Relaxed point defects in AlSi29C29N (Cm)

Each is one defect in a periodic cell, named by the atoms that it adds and removes. Nearby atoms may have rearranged, and its site needn't be the most stable one. Unless it was free, the lattice is the bulk crystal's, which may come from another functional.

N in place of one Al atom (Al2C87N4Si87, charge +2), loosely relaxed in r2SCAN:
180
Lattice="0 9.2288 0 13.3233 4.6144 0.0046 -0.0052 0 -15.14" pbc="T T T"
Si 2.719 1.672 -15.081
Si 5.338 3.09 -15.134
Si 5.338 6.142 -15.134
Si 2.719 7.558 -15.081
Si 5.338 9.229 -15.124
N 0.601 9.226 -14.706
C 0.181 9.23 -13.474
C 8.009 4.615 -13.256
C 10.691 6.139 -13.3
C 8.007 7.688 -13.25
C 10.681 9.229 -13.284
C 8.008 10.773 -13.251
C 10.693 12.319 -13.301
C 2.697 1.565 -13.22
C 0.011 3.09 -13.217
C 5.345 3.084 -13.241
C 2.674 4.616 -13.238
C 0.012 6.141 -13.217
C 5.345 6.147 -13.24
C 2.699 7.668 -13.221
C 5.346 9.231 -13.232
Si 1.77 3.099 -12.593
Si 7.125 3.081 -12.614
Si 4.45 4.615 -12.602
Si 9.787 4.614 -12.642
Si 1.77 6.131 -12.593
Si 7.125 6.149 -12.614
Si 12.418 6.242 -12.633
Si 4.495 7.682 -12.591
Si 9.786 7.695 -12.639
Si 7.132 9.229 -12.609
Si 12.436 9.229 -12.601
Si 4.494 10.778 -12.591
Si 9.787 10.762 -12.639
Si 12.418 12.216 -12.634
Si 1.957 9.23 -12.544
C 12.453 6.132 -10.754
C 12.454 12.326 -10.754
C 1.789 3.08 -10.704
C 7.114 3.077 -10.723
C 4.449 4.615 -10.709
C 9.778 4.614 -10.745
C 1.789 6.15 -10.704
C 7.114 6.152 -10.723
C 4.454 7.691 -10.707
C 9.787 7.688 -10.741
C 1.794 9.229 -10.709
C 7.118 9.229 -10.719
C 12.438 9.229 -10.709
C 4.454 10.768 -10.707
C 9.787 10.769 -10.741
Si 2.683 1.558 -10.069
Si 0.011 3.079 -10.092
Si 5.342 3.082 -10.08
Si 2.677 4.615 -10.07
Si 8 4.615 -10.098
Si 5.342 6.149 -10.08
Si 10.661 6.145 -10.106
Si 0.011 6.15 -10.092
Si 2.682 7.673 -10.068
Si 8.005 7.689 -10.097
Si 0.007 9.229 -10.088
Si 5.344 9.23 -10.077
Si 10.664 9.229 -10.092
Si 8.004 10.77 -10.097
Si 10.661 12.313 -10.105
C -0.002 0.001 -8.201
C 2.662 1.538 -8.182
C 5.326 3.077 -8.189
C 2.661 4.616 -8.178
C 7.993 4.615 -8.204
C 5.326 6.155 -8.189
C 10.662 6.153 -8.209
C 2.662 7.694 -8.182
C 7.994 7.69 -8.203
C 13.319 7.687 -8.191
C 5.327 9.23 -8.186
C 10.654 9.229 -8.199
C 7.994 10.769 -8.203
C 13.319 10.773 -8.191
C 10.662 12.306 -8.209
Si 4.44 1.539 -7.557
Si 1.77 3.076 -7.555
Si 7.105 3.077 -7.571
Si 4.44 4.616 -7.559
Si 9.766 4.615 -7.579
Si 1.77 6.155 -7.555
Si 7.105 6.153 -7.571
Si 12.43 6.154 -7.56
Si 4.441 7.692 -7.557
Si 9.766 7.691 -7.576
Si 1.77 9.23 -7.558
Si 7.107 9.23 -7.571
Si 12.427 9.23 -7.565
Si 9.766 10.767 -7.575
Si 12.43 12.307 -7.56
C 4.424 1.537 -5.657
C 1.762 3.073 -5.652
C 7.092 3.076 -5.676
C 4.431 4.615 -5.666
C 9.756 4.615 -5.685
C 1.762 6.156 -5.653
C 7.092 6.155 -5.676
C 12.422 6.153 -5.656
C 4.424 7.693 -5.657
C 9.757 7.691 -5.681
C 1.752 9.229 -5.654
C 7.093 9.229 -5.677
C 12.426 9.229 -5.663
C 9.757 10.767 -5.681
C 12.422 12.306 -5.656
Si 7.978 4.615 -5.056
Si 10.636 6.153 -5.054
Si 7.98 7.692 -5.054
Si 10.641 9.229 -5.055
Si 7.979 10.767 -5.054
Si 10.636 12.305 -5.054
Si 2.647 1.531 -5.037
Si 5.318 3.078 -5.043
Si 2.657 4.615 -5.042
Si 13.296 4.615 -5.025
Si 5.318 6.153 -5.043
Si 2.647 7.698 -5.037
Si 13.306 7.693 -5.024
Si 5.321 9.23 -5.043
Si 13.307 10.766 -5.025
C 2.653 4.615 -3.153
C 7.965 4.616 -3.158
C 10.622 6.154 -3.166
C 7.967 7.694 -3.158
C 10.63 9.23 -3.155
C 7.967 10.766 -3.158
C 10.621 12.305 -3.166
C 2.631 1.522 -3.108
C 5.305 3.073 -3.143
C 13.257 4.615 -3.082
C 5.305 6.159 -3.143
C 2.631 7.709 -3.109
C 13.299 7.693 -3.11
C 5.309 9.23 -3.144
C 13.299 10.767 -3.11
Si 1.695 9.229 -2.555
Si 4.427 1.533 -2.523
Si 1.768 3.087 -2.516
Si 7.087 3.075 -2.533
Si 4.428 4.616 -2.52
Si 9.74 4.615 -2.548
Si 1.768 6.143 -2.516
Si 7.087 6.156 -2.532
Si 12.365 6.17 -2.484
Si 4.427 7.698 -2.523
Si 9.737 7.69 -2.539
Si 7.088 9.23 -2.528
Si 12.387 9.23 -2.528
Si 9.737 10.769 -2.539
Si 12.365 12.289 -2.485
N 12.252 12.171 -0.751
C 1.818 3.086 -0.651
C 9.767 4.615 -0.653
N 12.253 6.286 -0.749
N 12.316 9.23 -0.706
C 7.103 3.073 -0.633
C 4.452 4.616 -0.619
C 1.818 6.144 -0.65
C 7.103 6.159 -0.632
C 4.436 7.711 -0.619
C 9.745 7.696 -0.642
C 7.093 9.229 -0.627
C 4.438 10.749 -0.619
C 9.744 10.763 -0.642
C 1.593 9.235 -0.411
Si 10.662 6.155 -0.07
Al 13.264 7.679 -0.058
Al 13.264 10.781 -0.058
Si 10.662 12.303 -0.072
Si 2.677 4.615 0
Si 7.996 4.615 -0.012
Si 7.986 7.696 -0.007
Si 10.63 9.23 -0.044
Si 7.986 10.763 -0.008

N in place of one Al atom (Al2C87N4Si87, charge -2), loosely relaxed in r2SCAN:
180
Lattice="0 9.2288 0 13.3233 4.6144 0.0046 -0.0052 0 -15.14" pbc="T T T"
Si 2.628 1.561 -15.098
Al 0.124 6.728 -15.069
Si 2.705 7.704 -15.083
Si 5.321 9.226 -15.13
N 0.623 8.656 -14.706
C 0.176 9.155 -13.355
C 8.016 4.612 -13.258
C 10.696 6.147 -13.309
C 8.012 7.69 -13.251
C 10.689 9.233 -13.292
C 10.702 12.309 -13.302
C 2.693 1.552 -13.205
C 0.013 3.091 -13.222
C 5.346 3.08 -13.239
C 2.677 4.623 -13.235
C 5.361 6.145 -13.235
C 0.017 6.169 -13.176
C 2.741 7.678 -13.19
C 5.351 9.231 -13.228
C 8.009 10.769 -13.25
Si 9.81 4.613 -12.669
Si 12.512 6.124 -12.744
Si 9.813 7.687 -12.665
Si 9.808 10.772 -12.661
Si 1.775 3.086 -12.624
Si 7.123 3.078 -12.629
Si 4.447 4.616 -12.618
Si 7.132 6.148 -12.627
Si 1.788 6.162 -12.604
Si 4.485 7.681 -12.592
Si 1.856 9.214 -12.57
Si 7.128 9.23 -12.622
Si 12.47 9.24 -12.646
Si 4.46 10.773 -12.609
Si 12.486 12.311 -12.616
C 9.79 4.612 -10.754
C 12.472 6.12 -10.78
C 9.798 7.686 -10.752
C 1.799 3.079 -10.711
C 7.121 3.077 -10.728
C 4.456 4.615 -10.711
C 1.802 6.155 -10.695
C 7.125 6.15 -10.725
C 4.474 7.688 -10.694
C 1.819 9.228 -10.678
C 7.126 9.228 -10.722
C 12.448 9.228 -10.723
C 4.463 10.767 -10.706
C 9.793 10.769 -10.747
C 12.452 12.322 -10.714
Si 2.684 1.544 -10.078
Si 0.012 3.067 -10.128
Si 5.344 3.077 -10.093
Si 2.674 4.615 -10.083
Si 8.015 4.614 -10.115
Si 5.349 6.149 -10.087
Si 10.696 6.144 -10.139
Si 0.014 6.152 -10.106
Si 2.69 7.688 -10.071
Si 8.02 7.688 -10.112
Si 0.026 9.229 -10.098
Si 5.349 9.229 -10.084
Si 10.682 9.227 -10.117
Si 8.015 10.769 -10.113
Si 10.678 12.31 -10.112
C 0.005 0.003 -8.195
C 2.669 1.542 -8.179
C 0.001 3.071 -8.21
C 5.33 3.078 -8.193
C 2.667 4.615 -8.181
C 7.996 4.616 -8.214
C 0.003 6.155 -8.198
C 5.333 6.153 -8.189
C 10.67 6.154 -8.224
C 2.67 7.692 -8.175
C 8 7.691 -8.21
C 5.331 9.231 -8.186
C 10.66 9.229 -8.213
C 7.996 10.768 -8.212
C 10.66 12.306 -8.209
Si 4.439 1.54 -7.555
Si 1.773 3.076 -7.557
Si 7.106 3.077 -7.579
Si 4.441 4.615 -7.56
Si 9.772 4.62 -7.593
Si 1.776 6.156 -7.555
Si 7.108 6.154 -7.576
Si 12.44 6.154 -7.566
Si 4.441 7.691 -7.554
Si 9.776 7.691 -7.586
Si 1.775 9.232 -7.553
Si 7.108 9.229 -7.576
Si 12.438 9.226 -7.576
Si 9.77 10.764 -7.587
Si 12.439 12.307 -7.567
C 4.424 1.538 -5.658
C 1.761 3.075 -5.656
C 7.091 3.077 -5.683
C 4.431 4.616 -5.667
C 9.752 4.622 -5.703
C 1.766 6.159 -5.66
C 7.092 6.156 -5.681
C 12.424 6.155 -5.664
C 4.425 7.694 -5.658
C 9.76 7.693 -5.688
C 1.753 9.231 -5.656
C 7.092 9.23 -5.681
C 12.426 9.228 -5.675
C 9.753 10.763 -5.697
C 12.42 12.306 -5.669
Si 7.978 4.617 -5.057
Si 10.643 6.154 -5.053
Si 7.982 7.694 -5.053
Si 10.649 9.233 -5.052
Si 7.979 10.767 -5.055
Si 10.628 12.308 -5.076
Si 2.64 1.53 -5.01
Si 5.312 3.077 -5.036
Si 2.65 4.618 -5.03
Si 13.3 4.616 -5.006
Si 5.314 6.156 -5.036
Si 2.642 7.705 -5.01
Si 13.307 7.695 -5.012
Si 5.314 9.23 -5.034
Si 13.311 10.764 -5.024
C 2.647 4.622 -3.151
C 7.958 4.617 -3.165
C 10.619 6.157 -3.172
C 7.966 7.696 -3.16
C 10.63 9.237 -3.161
C 7.958 10.765 -3.164
C 10.587 12.308 -3.214
C 2.623 1.519 -3.111
C 5.299 3.075 -3.143
C 13.253 4.61 -3.1
C 5.305 6.159 -3.145
C 2.631 7.721 -3.117
C 13.296 7.697 -3.111
C 5.305 9.232 -3.143
C 13.304 10.768 -3.136
Si 9.738 4.616 -2.552
Si 4.405 1.533 -2.501
Si 1.767 3.083 -2.489
Si 7.078 3.075 -2.527
Si 4.416 4.619 -2.506
Si 1.77 6.167 -2.49
Si 7.083 6.157 -2.525
Si 12.376 6.161 -2.468
Si 4.414 7.698 -2.497
Si 9.744 7.696 -2.53
Si 7.077 9.231 -2.521
Si 12.396 9.248 -2.479
Si 9.733 10.773 -2.536
Si 12.336 12.279 -2.54
Si 1.678 9.226 -2.407
N 12.089 12.069 -0.891
N 12.247 6.297 -0.754
C 9.753 4.615 -0.662
N 12.303 9.221 -0.715
C 1.828 3.099 -0.639
C 7.092 3.072 -0.631
C 4.45 4.619 -0.614
C 1.87 6.194 -0.648
C 7.109 6.151 -0.631
C 4.482 7.691 -0.612
C 9.74 7.7 -0.642
C 7.085 9.228 -0.627
C 4.425 10.755 -0.609
C 9.703 10.751 -0.644
C 1.726 9.216 -0.438
Si 10.675 6.154 -0.071
Al 13.268 7.712 -0.065
Si 10.67 9.243 -0.059
Si 10.627 12.287 -0.081
Si 5.315 3.076 0
Si 2.644 4.641 -0.006
Si 7.994 4.615 -0.018
Si 5.34 6.151 0.002
Si 7.989 7.697 -0.01
Si 7.97 10.755 -0.008

N in place of one Al atom (Al2C87N4Si87, charge +1, atomic moments summing to 0.7 μB), loosely relaxed in r2SCAN:
180
Lattice="0 9.2288 0 13.3233 4.6144 0.0046 -0.0052 0 -15.14" pbc="T T T"
Si 2.702 1.627 -15.075
Si 5.332 3.083 -15.133
Si 5.332 6.147 -15.132
Si 2.7 7.605 -15.075
Si 5.336 9.228 -15.123
N 0.502 9.238 -14.779
C 0.213 9.234 -13.453
C 8.01 4.615 -13.255
C 10.691 6.142 -13.3
C 10.683 9.23 -13.285
C 10.693 12.319 -13.3
C 2.707 1.563 -13.211
C 0.013 3.087 -13.217
C 5.348 3.082 -13.238
C 2.677 4.614 -13.237
C 0.014 6.145 -13.216
C 5.348 6.147 -13.237
C 2.709 7.665 -13.209
C 8.009 7.688 -13.249
C 5.348 9.23 -13.229
C 8.009 10.772 -13.249
Si 12.438 6.204 -12.659
Si 12.438 12.25 -12.655
Si 1.775 3.092 -12.599
Si 7.124 3.08 -12.616
Si 4.451 4.615 -12.605
Si 9.788 4.615 -12.648
Si 1.776 6.136 -12.598
Si 7.125 6.149 -12.616
Si 4.487 7.681 -12.591
Si 9.791 7.692 -12.644
Si 1.917 9.227 -12.563
Si 7.13 9.229 -12.611
Si 12.444 9.229 -12.607
Si 4.486 10.776 -12.591
Si 9.792 10.766 -12.643
C 12.457 6.128 -10.761
C 12.457 12.329 -10.76
C 1.792 3.078 -10.705
C 7.116 3.077 -10.722
C 4.451 4.615 -10.709
C 9.781 4.614 -10.747
C 1.793 6.15 -10.705
C 7.116 6.152 -10.722
C 4.458 7.69 -10.703
C 9.79 7.688 -10.743
C 1.798 9.228 -10.705
C 7.121 9.229 -10.719
C 12.439 9.229 -10.712
C 4.458 10.767 -10.703
C 9.79 10.77 -10.743
Si 2.683 1.549 -10.072
Si 0.012 3.076 -10.102
Si 5.342 3.08 -10.081
Si 2.676 4.615 -10.073
Si 8.003 4.615 -10.101
Si 5.342 6.15 -10.081
Si 10.669 6.145 -10.113
Si 0.013 6.153 -10.101
Si 2.683 7.68 -10.071
Si 8.008 7.688 -10.1
Si 0.015 9.229 -10.092
Si 5.346 9.229 -10.077
Si 10.668 9.229 -10.097
Si 8.008 10.77 -10.1
Si 10.669 12.313 -10.112
C 0 0.001 -8.199
C 2.663 1.538 -8.181
C -0.003 3.072 -8.201
C 5.327 3.077 -8.188
C 2.661 4.616 -8.177
C 7.994 4.615 -8.205
C -0.003 6.16 -8.2
C 5.327 6.154 -8.187
C 10.664 6.153 -8.211
C 2.663 7.694 -8.18
C 7.995 7.69 -8.204
C 5.328 9.23 -8.184
C 10.656 9.23 -8.202
C 7.995 10.769 -8.204
C 10.664 12.306 -8.211
Si 4.439 1.539 -7.555
Si 1.771 3.075 -7.555
Si 7.105 3.077 -7.572
Si 4.44 4.616 -7.558
Si 9.768 4.615 -7.582
Si 1.771 6.156 -7.555
Si 7.105 6.153 -7.571
Si 12.433 6.153 -7.563
Si 4.439 7.691 -7.555
Si 9.768 7.691 -7.579
Si 1.771 9.23 -7.554
Si 7.106 9.229 -7.572
Si 12.431 9.23 -7.57
Si 9.768 10.767 -7.578
Si 12.433 12.307 -7.562
C 4.422 1.537 -5.655
C 1.762 3.072 -5.652
C 7.091 3.076 -5.676
C 4.43 4.615 -5.664
C 9.756 4.615 -5.686
C 1.762 6.158 -5.652
C 7.091 6.155 -5.675
C 12.422 6.153 -5.66
C 4.422 7.693 -5.655
C 9.757 7.692 -5.683
C 1.75 9.229 -5.652
C 7.091 9.23 -5.676
C 12.426 9.229 -5.666
C 9.757 10.767 -5.682
C 12.422 12.306 -5.659
Si 7.977 4.615 -5.056
Si 10.638 6.154 -5.055
Si 7.979 7.693 -5.054
Si 10.644 9.229 -5.056
Si 7.979 10.767 -5.054
Si 10.638 12.305 -5.055
Si 2.643 1.528 -5.023
Si 5.314 3.076 -5.04
Si 2.654 4.615 -5.038
Si 13.296 4.615 -5.016
Si 5.314 6.154 -5.04
Si 2.643 7.702 -5.023
Si 13.307 7.693 -5.025
Si 5.317 9.23 -5.039
Si 13.307 10.767 -5.025
C 7.962 4.616 -3.159
C 10.617 6.155 -3.167
C 7.966 7.695 -3.158
C 10.631 9.23 -3.155
C 7.966 10.766 -3.158
C 10.618 12.305 -3.167
C 2.626 1.518 -3.105
C 5.303 3.072 -3.141
C 2.652 4.616 -3.15
C 13.253 4.617 -3.088
C 5.303 6.16 -3.141
C 2.626 7.714 -3.104
C 13.299 7.693 -3.112
C 5.307 9.23 -3.141
C 13.299 10.769 -3.112
Si 4.419 1.532 -2.514
Si 1.771 3.082 -2.508
Si 7.084 3.075 -2.529
Si 4.426 4.616 -2.515
Si 9.738 4.616 -2.547
Si 1.77 6.149 -2.507
Si 7.084 6.157 -2.529
Si 12.366 6.168 -2.489
Si 4.419 7.7 -2.513
Si 9.736 7.691 -2.539
Si 1.68 9.231 -2.482
Si 7.084 9.23 -2.525
Si 12.391 9.231 -2.527
Si 9.736 10.769 -2.538
Si 12.366 12.293 -2.489
N 12.243 6.301 -0.756
N 12.245 12.16 -0.757
C 9.767 4.615 -0.654
N 12.319 9.231 -0.706
C 1.824 3.077 -0.645
C 7.102 3.073 -0.631
C 4.453 4.615 -0.616
C 1.824 6.152 -0.644
C 7.102 6.157 -0.63
C 4.437 7.709 -0.612
C 9.745 7.698 -0.642
C 7.095 9.229 -0.626
C 4.437 10.749 -0.613
C 9.745 10.762 -0.642
C 1.622 9.225 -0.415
Si 10.66 6.156 -0.066
Al 13.272 7.678 -0.055
Al 13.273 10.784 -0.055
Si 10.661 12.304 -0.067
Si 2.674 4.615 0.001
Si 7.995 4.615 -0.011
Si 7.985 7.696 -0.006
Si 10.635 9.23 -0.043
Si 7.986 10.764 -0.006

N in place of one Al atom (Al2C87N4Si87, charge -1, atomic moments summing to 0.7 μB), loosely relaxed in r2SCAN:
180
Lattice="0 9.2288 0 13.3233 4.6144 0.0046 -0.0052 0 -15.14" pbc="T T T"
Si 2.637 1.587 -15.097
Si 2.687 7.661 -15.101
Si 5.322 9.23 -15.129
N 0.626 8.724 -14.704
C 0.163 9.174 -13.382
C 8.017 4.615 -13.257
C 10.703 6.144 -13.305
C 8.015 7.69 -13.251
C 10.689 9.234 -13.286
C 10.696 12.31 -13.3
C 2.695 1.559 -13.207
C 0.017 3.099 -13.22
C 5.348 3.082 -13.239
C 2.682 4.622 -13.239
C 0.012 6.148 -13.194
C 5.357 6.148 -13.238
C 2.722 7.674 -13.207
C 5.348 9.231 -13.23
C 8.008 10.77 -13.25
Si 9.808 4.614 -12.662
Si 12.509 6.152 -12.727
Si 9.811 7.688 -12.657
Si 9.801 10.772 -12.653
Si 4.466 1.548 -12.605
Si 1.778 3.093 -12.617
Si 7.124 3.081 -12.625
Si 4.45 4.618 -12.616
Si 1.781 6.152 -12.611
Si 7.13 6.15 -12.625
Si 4.478 7.681 -12.601
Si 1.873 9.226 -12.575
Si 7.127 9.23 -12.62
Si 12.463 9.234 -12.624
Si 12.48 12.293 -12.647
C 9.788 4.613 -10.752
C 12.468 6.123 -10.777
C 1.796 3.08 -10.709
C 7.119 3.078 -10.726
C 4.454 4.616 -10.713
C 1.795 6.153 -10.704
C 7.121 6.152 -10.726
C 4.464 7.689 -10.703
C 9.795 7.687 -10.749
C 1.804 9.228 -10.695
C 7.123 9.228 -10.722
C 12.443 9.226 -10.715
C 4.46 10.767 -10.707
C 9.79 10.768 -10.745
C 12.453 12.319 -10.734
Si 2.68 1.547 -10.08
Si 0.011 3.068 -10.119
Si 5.342 3.079 -10.09
Si 2.674 4.616 -10.082
Si 8.012 4.615 -10.111
Si 10.689 6.145 -10.133
Si 0.01 6.153 -10.105
Si 5.345 6.151 -10.089
Si 2.683 7.684 -10.077
Si 8.016 7.688 -10.11
Si 0.016 9.227 -10.1
Si 5.345 9.229 -10.085
Si 10.676 9.227 -10.109
Si 8.012 10.769 -10.109
Si 10.678 12.309 -10.115
C 0.003 0.002 -8.198
C 2.666 1.54 -8.182
C 0 3.071 -8.206
C 5.33 3.077 -8.192
C 2.665 4.615 -8.181
C 7.997 4.616 -8.212
C 0.001 6.156 -8.198
C 5.331 6.154 -8.192
C 10.669 6.154 -8.22
C 2.667 7.693 -8.181
C 7.998 7.691 -8.209
C 5.33 9.231 -8.187
C 10.659 9.23 -8.208
C 7.996 10.768 -8.209
C 10.662 12.306 -8.211
Si 4.438 1.54 -7.557
Si 1.772 3.075 -7.557
Si 7.107 3.078 -7.577
Si 4.441 4.616 -7.562
Si 9.773 4.618 -7.59
Si 1.774 6.156 -7.558
Si 7.108 6.154 -7.577
Si 12.438 6.153 -7.565
Si 4.44 7.692 -7.558
Si 9.774 7.691 -7.585
Si 1.773 9.231 -7.555
Si 7.108 9.23 -7.576
Si 12.436 9.228 -7.574
Si 9.77 10.767 -7.584
Si 12.437 12.308 -7.566
C 4.422 1.538 -5.657
C 1.764 3.073 -5.654
C 7.093 3.077 -5.68
C 4.433 4.616 -5.669
C 9.756 4.621 -5.697
C 1.766 6.158 -5.659
C 7.094 6.157 -5.681
C 12.424 6.155 -5.661
C 4.425 7.694 -5.66
C 9.761 7.694 -5.686
C 1.753 9.23 -5.655
C 7.093 9.231 -5.68
C 12.428 9.231 -5.67
C 9.756 10.766 -5.691
C 12.422 12.309 -5.665
Si 7.979 4.618 -5.057
Si 10.643 6.155 -5.053
Si 7.983 7.695 -5.054
Si 10.649 9.233 -5.053
Si 7.981 10.768 -5.055
Si 10.633 12.309 -5.067
Si 2.641 1.527 -5.011
Si 5.314 3.077 -5.038
Si 2.655 4.616 -5.036
Si 13.301 4.618 -5.007
Si 5.316 6.156 -5.04
Si 2.645 7.702 -5.017
Si 13.308 7.696 -5.017
Si 5.317 9.231 -5.036
Si 13.311 10.769 -5.026
C 2.653 4.617 -3.155
C 7.962 4.618 -3.163
C 10.622 6.159 -3.169
C 7.971 7.698 -3.159
C 10.637 9.238 -3.154
C 7.964 10.768 -3.162
C 10.602 12.31 -3.196
C 2.622 1.513 -3.101
C 5.302 3.073 -3.143
C 13.259 4.617 -3.091
C 5.308 6.16 -3.146
C 2.632 7.714 -3.117
C 13.299 7.702 -3.11
C 5.308 9.232 -3.142
C 13.303 10.775 -3.127
Si 4.411 1.533 -2.502
Si 1.771 3.084 -2.494
Si 7.082 3.076 -2.527
Si 4.424 4.618 -2.512
Si 9.74 4.619 -2.549
Si 1.775 6.157 -2.501
Si 7.087 6.159 -2.527
Si 12.376 6.17 -2.472
Si 4.419 7.698 -2.505
Si 9.745 7.697 -2.532
Si 7.083 9.233 -2.522
Si 12.401 9.25 -2.5
Si 9.736 10.775 -2.536
Si 12.348 12.295 -2.515
Si 1.685 9.214 -2.423
N 12.25 6.314 -0.754
N 12.152 12.136 -0.831
C 9.76 4.624 -0.658
C 1.847 6.168 -0.653
N 12.336 9.276 -0.694
C 1.828 3.103 -0.643
C 7.097 3.077 -0.631
C 4.456 4.619 -0.618
C 7.109 6.159 -0.633
C 4.461 7.698 -0.614
C 9.75 7.709 -0.641
C 7.089 9.232 -0.627
C 4.425 10.756 -0.608
C 9.722 10.762 -0.642
C 1.707 9.236 -0.429
Si 10.677 6.161 -0.067
Al 13.278 7.704 -0.056
Si 10.64 12.304 -0.071
Si 5.323 3.078 0.002
Si 2.662 4.632 -0.008
Si 7.996 4.619 -0.015
Si 5.34 6.153 0.002
Al 0.004 6.361 -0.018
Si 7.991 7.701 -0.008
Si 10.658 9.248 -0.046
Si 7.976 10.763 -0.007

N in place of one Si atom (Al3C87N4Si86, charge +1), loosely relaxed in r2SCAN:
180
Lattice="0 9.2288 0 13.3233 4.6144 0.0046 -0.0052 0 -15.14" pbc="T T T"
Si 5.336 9.228 -15.135
C 7.999 4.614 -13.25
C 10.672 6.153 -13.27
C 10.667 9.229 -13.259
C 10.671 12.305 -13.271
C 2.662 1.539 -13.241
C 5.336 3.077 -13.237
C 2.658 4.614 -13.241
C 13.301 4.615 -13.179
C 5.336 6.151 -13.237
C 2.662 7.69 -13.241
C 8.001 7.688 -13.238
C 13.299 7.687 -13.182
C 5.332 9.229 -13.237
C 8 10.77 -13.238
C 13.299 10.77 -13.182
Si 9.778 4.614 -12.652
Si 4.435 1.539 -12.617
Si 1.76 3.075 -12.619
Si 7.108 3.082 -12.612
Si 4.432 4.614 -12.618
Si 7.108 6.147 -12.613
Si 1.76 6.153 -12.619
Si 12.439 6.151 -12.588
Si 4.435 7.689 -12.617
Si 9.781 7.686 -12.621
Si 1.765 9.229 -12.62
Si 7.104 9.229 -12.618
Si 12.444 9.229 -12.592
Si 9.78 10.772 -12.621
Si 12.439 12.306 -12.588
C 9.775 4.614 -10.757
C 4.446 1.542 -10.714
C 1.768 3.074 -10.706
C 7.119 3.086 -10.701
C 4.437 4.614 -10.715
C 7.119 6.142 -10.701
C 12.413 6.147 -10.673
C 1.768 6.154 -10.706
C 4.446 7.686 -10.714
C 9.777 7.68 -10.702
C 1.78 9.228 -10.708
C 7.109 9.228 -10.719
C 12.423 9.228 -10.691
C 9.777 10.776 -10.702
C 12.413 12.31 -10.674
Si 2.665 1.541 -10.091
Si 5.333 3.083 -10.096
Si 2.653 4.614 -10.091
Si 8.041 4.615 -10.092
Si 5.333 6.145 -10.096
Si 10.639 6.114 -10.081
Si 2.665 7.687 -10.091
Si 7.993 7.692 -10.095
Si 13.31 7.688 -10.083
Si 0.004 9.228 -10.085
Si 5.327 9.229 -10.096
Si 10.662 9.229 -10.084
Si 7.992 10.764 -10.096
Si 13.309 10.769 -10.083
Si 10.639 12.343 -10.082
C 2.673 1.548 -8.188
C 5.368 3.101 -8.196
C 2.642 4.615 -8.187
C 5.368 6.129 -8.196
C 2.672 7.682 -8.188
C 7.985 7.7 -8.197
C 13.272 7.671 -8.178
C 0.019 9.229 -8.184
C 5.329 9.229 -8.197
C 10.646 9.228 -8.183
C 7.985 10.757 -8.198
C 13.272 10.786 -8.178
C 8.212 4.615 -8.13
C 10.55 5.969 -8.122
C 10.551 12.488 -8.123
Si 4.456 1.547 -7.568
Si 1.756 3.068 -7.559
Si 7.153 3.068 -7.553
Si 4.439 4.615 -7.566
N 9.765 4.614 -7.573
Si 1.757 6.162 -7.559
Si 7.151 6.16 -7.553
Si 4.455 7.683 -7.568
Si 1.796 9.23 -7.557
Si 7.092 9.229 -7.565
Si 12.421 9.228 -7.551
Si 12.422 6.103 -7.538
Si 9.727 7.668 -7.546
Si 9.727 10.789 -7.547
Si 12.422 12.355 -7.539
C 9.764 4.614 -5.883
C 4.444 1.539 -5.674
C 1.768 3.075 -5.662
C 7.103 3.068 -5.673
C 4.439 4.614 -5.675
C 1.767 6.153 -5.662
C 7.102 6.161 -5.674
C 4.443 7.689 -5.675
C 9.759 7.696 -5.667
C 1.776 9.228 -5.66
C 7.101 9.228 -5.672
C 12.43 9.228 -5.651
C 9.759 10.76 -5.667
C 12.441 12.308 -5.651
C 12.441 6.148 -5.65
Si 7.977 4.615 -5.103
Si 10.658 6.159 -5.103
Si 10.658 12.298 -5.104
Si 2.668 1.539 -5.041
Si 0.001 3.079 -5.028
Si 5.321 3.077 -5.044
Si 2.664 4.614 -5.043
Si 0.001 6.149 -5.028
Si 5.32 6.152 -5.044
Si 2.668 7.689 -5.041
Si 7.981 7.696 -5.039
Si 0.008 9.228 -5.023
Si 5.323 9.228 -5.04
Si 10.656 9.228 -5.045
Si 7.982 10.761 -5.039
C 2.669 1.539 -3.159
C 5.331 3.078 -3.152
C 2.665 4.614 -3.16
C 8.007 4.614 -3.193
C 10.639 6.138 -3.188
C 5.331 6.151 -3.152
C 2.669 7.689 -3.159
C 7.986 7.694 -3.152
C 10.648 9.229 -3.15
C 7.986 10.763 -3.152
C 10.639 12.32 -3.188
C 13.32 4.615 -3.104
C 13.311 7.691 -3.103
C 5.329 9.229 -3.147
C 13.311 10.768 -3.103
Si 4.444 1.539 -2.514
Si 1.802 3.075 -2.506
Si 7.104 3.077 -2.536
Si 4.442 4.614 -2.515
Si 9.756 4.614 -2.543
Si 12.407 6.149 -2.535
Si 1.802 6.153 -2.506
Si 7.104 6.152 -2.536
Si 4.444 7.689 -2.514
Si 9.754 7.688 -2.543
Si 1.807 9.229 -2.505
Si 7.097 9.229 -2.516
Si 12.408 9.229 -2.519
Si 9.754 10.77 -2.544
Si 12.407 12.309 -2.536
C 1.838 3.075 -0.652
C 1.838 6.152 -0.652
N 12.325 6.151 -0.71
C 1.84 9.227 -0.65
N 12.329 9.229 -0.696
N 12.325 12.306 -0.71
C 7.126 3.079 -0.637
C 4.468 4.613 -0.622
C 9.785 4.615 -0.646
C 7.126 6.149 -0.637
C 4.471 7.688 -0.621
C 9.787 7.688 -0.644
C 7.126 9.228 -0.622
C 4.471 10.767 -0.621
C 9.787 10.77 -0.645
Si 2.68 1.538 -0.007
Si 5.343 3.077 0.002
Si 2.677 4.613 -0.007
Si 7.997 4.614 -0.004
Al 13.312 4.614 -0.017
Si 5.343 6.15 0.002
Si 10.651 6.153 -0.02
Si 2.68 7.689 -0.007
Si 8 7.687 0.001
Al 13.312 7.688 -0.015
Si 10.649 9.229 -0.015
Si 8 10.77 0.001
Al 13.312 10.77 -0.015
Si 10.651 12.305 -0.021
